Relaxed structures: Fdd2 Sr3As4(110) on Pm-3m BaSnO3(100)

1 cell of Sr3As4(110) on 4 of BaSnO3(100), with [001] along [011]; the film is strained by +0.3% and −2.5% in the plane and +0.9% along its normal. The learned potential PET-MAD placed the film on the substrate, for up to three pairs of terminations. DFT then relaxed up to 6 Å on each side of the interface, with the rest of the substrate held and the rest of the film rigid, and the same atoms of each slab alone.

The interface (32 As, 20 Ba, 60 O, 20 Sn and 24 Sr atoms), relaxed in r2SCAN+rVV10:
156
Lattice="4.1233 4.1233 0 -8.2465 8.2465 0 0 0 56" pbc="T T F"
O 2.059 2.06 6.853
O -2.065 6.183 6.853
O 2.059 6.183 6.853
O -2.065 10.307 6.853
Ba -4.122 4.122 6.977
Ba 0.001 4.122 6.977
Ba -8.245 8.245 6.977
Ba -4.122 8.245 6.977
O 0 2.06 8.913
Sn 2.06 2.059 8.892
O -2.061 4.122 8.914
O 2.062 4.122 8.914
O -4.123 6.183 8.913
Sn -2.063 6.183 8.892
O 0 6.183 8.913
Sn 2.061 6.183 8.892
O -6.184 8.245 8.914
O -2.061 8.245 8.914
O -4.123 10.306 8.913
Sn -2.063 10.306 8.892
O -2.063 2.062 10.963
O 2.061 2.062 10.963
Ba -0.003 4.12 10.992
Ba 4.121 4.12 10.992
O -6.186 6.185 10.963
O -2.063 6.185 10.963
Ba -4.126 8.244 10.992
Ba -0.002 8.244 10.992
Sn -2.062 2.062 13.026
O 0 2.062 13.026
Sn 2.062 2.062 13.026
O -2.062 4.123 13.026
O 2.062 4.123 13.026
Sn -6.185 6.185 13.026
O -4.123 6.185 13.026
Sn -2.062 6.185 13.026
O 0 6.185 13.026
O -6.185 8.246 13.026
O -2.062 8.246 13.026
O -4.123 10.308 13.026
Ba 0 0 15.088
O -2.062 2.062 15.088
O 2.062 2.062 15.088
Ba -4.123 4.123 15.088
Ba 0 4.123 15.088
O -6.185 6.185 15.088
O -2.062 6.185 15.088
Ba -4.123 8.246 15.088
Sn -2.062 2.062 17.149
O 0 2.062 17.149
Sn 2.062 2.062 17.149
O -2.062 4.123 17.149
O 2.062 4.123 17.149
Sn -6.185 6.185 17.149
O -4.123 6.185 17.149
Sn -2.062 6.185 17.149
O 0 6.185 17.149
O -6.185 8.246 17.149
O -2.062 8.246 17.149
O -4.123 10.308 17.149
Ba 0 0 19.211
O -2.062 2.062 19.211
O 2.062 2.062 19.211
Ba -4.123 4.123 19.211
Ba 0 4.123 19.211
O -6.185 6.185 19.211
O -2.062 6.185 19.211
Ba -4.123 8.246 19.211
Sn -2.062 2.069 21.272
O 0.006 2.072 21.29
Sn 2.067 2.068 21.29
O -2.068 4.133 21.271
O 2.07 4.127 21.28
Sn -6.182 6.185 21.257
O -4.124 6.192 21.269
Sn -2.063 6.187 21.272
O -0.007 6.19 21.267
O -6.178 8.247 21.277
O -2.069 8.248 21.267
O -4.116 10.299 21.269
Ba 0.001 0.024 23.299
O -6.156 6.171 23.323
O -2.09 6.22 23.349
O 2.017 6.218 23.314
Ba 0.007 8.228 23.28
Ba -4.143 8.267 23.309
Ba 0.023 4.122 23.36
O -6.122 10.291 23.37
O 0.007 1.996 25.213
O -2.227 4.125 25.313
O 2.163 4.188 25.282
Sn -2.048 2.092 25.392
Sn -2.034 6.124 25.41
O -0.002 6.268 25.405
O -4.094 10.315 25.443
Sn -2.073 10.302 25.35
Sn 2.03 2.163 25.496
O -4.146 6.154 25.528
O -6.161 8.221 25.482
O -2.132 8.234 25.486
Sr 0.007 0.152 27.086
Sr -0.194 8.195 27.133
Sr -4.207 8.256 27.161
As -1.753 2.66 28.095
As -2.383 6.045 28.247
As -6.101 10.382 28.186
As -2.274 10.395 28.376
Sr 0.49 4.539 28.885
As -0.693 1.615 30.025
As -1.301 6.905 30.116
As -1.462 9.427 30.345
Sr -4.281 10.986 30.779
Sr -2.727 3.975 30.889
As 1.804 5.014 31.758
As -5.701 8.479 31.963
Sr -2.742 7.553 32.809
Sr 0.378 2.374 32.873
As -1.708 4.69 33.747
As -4.164 4.871 33.796
As -4.846 9.891 33.797
Sr 0.895 6.18 34.763
Sr -6.318 7.211 34.768
As -0.411 1.149 35.737
As -3.649 8.697 35.732
As -0.6 3.596 35.789
Sr 2.28 2.558 36.722
Sr -2.914 5.666 36.657
As -5.059 7.838 37.573
As -0.27 7.171 37.735
Sr -1.434 2.122 38.581
Sr -2.438 9.312 38.645
As -4.523 11.629 39.519
As 1.267 3.562 39.568
As -3.537 4.46 39.569
Sr -0.887 5.903 40.54
Sr -6.043 8.995 40.536
As -2.341 3.266 41.504
As -3.226 8.087 41.509
As -3.415 10.535 41.561
Sr 2.518 4.358 42.429
Sr -4.659 5.373 42.495
As 0.372 6.53 43.345
As 1.038 1.74 43.508
Sr -4.273 9.097 44.339
Sr -1.132 3.87 44.419
As 1.922 3.192 45.303
As -3.201 6.215 45.32
As -5.68 6.329 45.446
Sr -0.526 7.6 46.141
Sr 0.423 0.573 46.32
As -1.914 2.736 47.341
As -5.049 10.352 47.255
As -2.264 5.178 47.474
Sr -4.551 7.371 48.052
Sr 0.784 4.051 48.19
As -6.457 9.509 49.044

The strained slab of Fdd2 Sr3As4(110) alone (32 As and 24 Sr atoms), relaxed in r2SCAN+rVV10:
56
Lattice="4.1233 4.1233 0 -8.2465 8.2465 0 0 0 35.84" pbc="T T F"
Sr 0.526 0.712 7.009
Sr -0.38 8.158 7.214
As -1.707 2.601 7.46
As -2.676 10.213 7.749
As -5.138 10.54 7.689
As -2.065 5.749 7.924
Sr 0.727 4.519 8.658
Sr -4.298 7.828 8.937
As -0.699 1.992 9.701
As -1.43 6.973 9.896
As -1.762 9.577 9.983
Sr -2.853 4.169 10.681
Sr -4.177 11.398 10.684
As 1.932 5.293 11.505
As -5.629 8.774 11.75
Sr -2.67 7.848 12.596
Sr 0.45 2.669 12.66
As -1.636 4.985 13.534
As -4.092 5.165 13.583
As -4.773 10.186 13.584
Sr 0.967 6.475 14.55
Sr -6.246 7.506 14.555
As -0.339 1.443 15.524
As -3.576 8.992 15.519
As -0.528 3.891 15.576
Sr -2.841 5.961 16.444
Sr 2.352 2.853 16.509
As -4.987 8.133 17.36
As -0.198 7.466 17.523
Sr -1.362 2.417 18.368
Sr -2.365 9.607 18.432
As -4.451 11.924 19.306
As 1.339 3.857 19.355
As -3.465 4.754 19.357
Sr -0.815 6.198 20.327
Sr -5.971 9.29 20.323
As -2.268 3.56 21.291
As -3.154 8.382 21.297
As -3.343 10.829 21.348
Sr 2.59 4.653 22.216
Sr -4.586 5.668 22.282
As 0.445 6.825 23.132
As 1.11 2.035 23.295
Sr -4.201 9.392 24.126
Sr -1.059 4.165 24.206
As 1.994 3.486 25.09
As -3.129 6.51 25.107
As -5.608 6.624 25.233
Sr -0.454 7.894 25.928
Sr 0.495 0.867 26.107
As -4.977 10.647 27.043
As -1.842 3.031 27.128
As -2.192 5.473 27.262
Sr -4.479 7.666 27.839
Sr 0.856 4.346 27.977
As -6.385 9.804 28.831

The interface (32 As, 20 Ba, 60 O, 20 Sn and 24 Sr atoms), relaxed in r2SCAN+rVV10:
156
Lattice="4.1233 4.1233 0 -8.2465 8.2465 0 0 0 56" pbc="T T F"
O -0.001 2.059 6.506
Sn 2.06 2.06 6.524
O -2.059 4.122 6.506
O 2.064 4.122 6.506
O -4.124 6.182 6.506
Sn -2.063 6.184 6.524
O -0.001 6.182 6.506
Sn 2.06 6.184 6.524
O -6.182 8.245 6.506
O -2.059 8.245 6.506
O -4.124 10.306 6.506
Sn -2.063 10.307 6.524
Ba -0.002 4.12 8.497
Ba -4.125 8.243 8.497
Ba -0.002 8.243 8.497
Ba -4.125 12.366 8.497
O 2.062 2.061 8.55
O -2.062 6.184 8.55
O 2.062 6.184 8.55
O -2.062 10.307 8.55
O 0.001 2.061 10.606
O -2.059 4.122 10.607
O 2.064 4.122 10.607
O -4.122 6.184 10.606
Sn -2.061 6.183 10.612
O 0.001 6.184 10.606
Sn 2.062 6.183 10.612
O -6.183 8.245 10.607
O -2.059 8.245 10.607
Sn -6.184 10.306 10.612
O -4.123 10.308 10.606
Sn -2.061 10.306 10.612
Ba 0 0 12.667
O -2.062 2.062 12.667
O 2.062 2.062 12.667
Ba -4.123 4.123 12.667
Ba 0 4.123 12.667
O -6.185 6.185 12.667
O -2.062 6.185 12.667
Ba -4.123 8.246 12.667
Sn -2.062 2.062 14.728
O 0 2.062 14.728
Sn 2.062 2.062 14.728
O -2.062 4.123 14.728
O 2.062 4.123 14.728
Sn -6.185 6.185 14.728
O -4.123 6.185 14.728
Sn -2.062 6.185 14.728
O 0 6.185 14.728
O -6.185 8.246 14.728
O -2.062 8.246 14.728
O -4.123 10.308 14.728
Ba 0 0 16.79
O -2.062 2.062 16.79
O 2.062 2.062 16.79
Ba -4.123 4.123 16.79
Ba 0 4.123 16.79
O -6.185 6.185 16.79
O -2.062 6.185 16.79
Ba -4.123 8.246 16.79
Sn -2.062 2.062 18.852
O 0 2.062 18.852
Sn 2.062 2.062 18.852
O -2.062 4.123 18.852
O 2.062 4.123 18.852
Sn -6.185 6.185 18.852
O -4.123 6.185 18.852
Sn -2.062 6.185 18.852
O 0 6.185 18.852
O -6.185 8.246 18.852
O -2.062 8.246 18.852
O -4.123 10.308 18.852
O 2.065 2.065 20.932
Ba -4.123 4.125 20.866
Ba 0.014 4.113 20.89
Ba 4.118 4.12 20.889
O 2.058 6.148 20.906
O -2.054 6.211 20.908
Ba -4.139 8.252 20.879
O -2.087 10.298 20.907
O -2.025 4.106 22.869
O -4.162 6.238 22.914
Sn -2.051 6.184 22.942
Sn -2.047 2.063 22.987
O -0.009 2.053 22.962
Sn 2.051 2.054 23.005
O 2.065 4.135 23.018
O 0.023 6.199 22.976
O -6.214 8.218 22.977
O -2.066 8.26 22.984
O -4.123 10.279 22.982
Sn -2.089 10.304 22.992
Ba -4.052 4.202 24.782
Ba 4.114 4.125 24.927
O -2.181 6.069 24.919
Ba -4.144 8.18 24.874
Ba 0.003 4.16 24.956
O -6.184 10.245 25.004
O -2.009 2.101 25.112
O -2.124 10.314 25.175
As -1.222 7.008 27.231
Sr 1.924 6.275 27.566
Sr -2.459 9.78 27.658
As 3.101 3.24 28.344
As 0.64 3.622 28.47
As -4.077 4.329 28.76
Sr -6.863 9.164 29.71
Sr -1.667 5.88 29.872
As -4.041 8.098 30.261
As -4.105 10.566 30.477
As -3.025 3.172 30.713
Sr 1.786 4.339 31.449
Sr -1.253 9.433 31.564
As 0.344 1.717 32.569
As -0.315 6.473 32.576
Sr -4.944 9.037 33.415
Sr -1.824 3.858 33.478
As 1.199 3.129 34.403
As -3.91 6.174 34.353
As -2.243 10.478 34.402
Sr -0.273 0.449 35.374
Sr -1.307 7.664 35.369
As -2.613 2.633 36.343
As -5.85 10.181 36.337
As -2.801 5.08 36.395
Sr 0.078 4.042 37.328
Sr -5.115 7.151 37.263
As 0.986 1.076 38.179
As -2.472 8.656 38.341
Sr 0.488 7.729 39.187
Sr -4.639 10.796 39.251
As 1.521 4.866 40.125
As -0.935 5.047 40.174
As -5.739 5.944 40.175
Sr 0.001 2.233 41.142
Sr -3.088 7.387 41.146
As -4.542 4.75 42.11
As -5.428 9.571 42.115
As 2.63 3.772 42.167
Sr 0.316 5.843 43.035
Sr -2.737 10.98 43.101
As -1.829 8.014 43.951
As -1.164 3.224 44.114
Sr 1.772 2.335 44.945
Sr -3.333 5.354 45.025
As -0.28 4.676 45.909
As -5.403 7.699 45.926
As -3.759 11.937 46.052
Sr -2.728 9.084 46.747
Sr -1.779 2.057 46.926
As 0.996 3.59 47.861
As -4.116 4.22 47.947
As -4.465 6.662 48.08
Sr -6.752 8.855 48.658
Sr -1.418 5.535 48.795
As -0.412 2.747 49.65
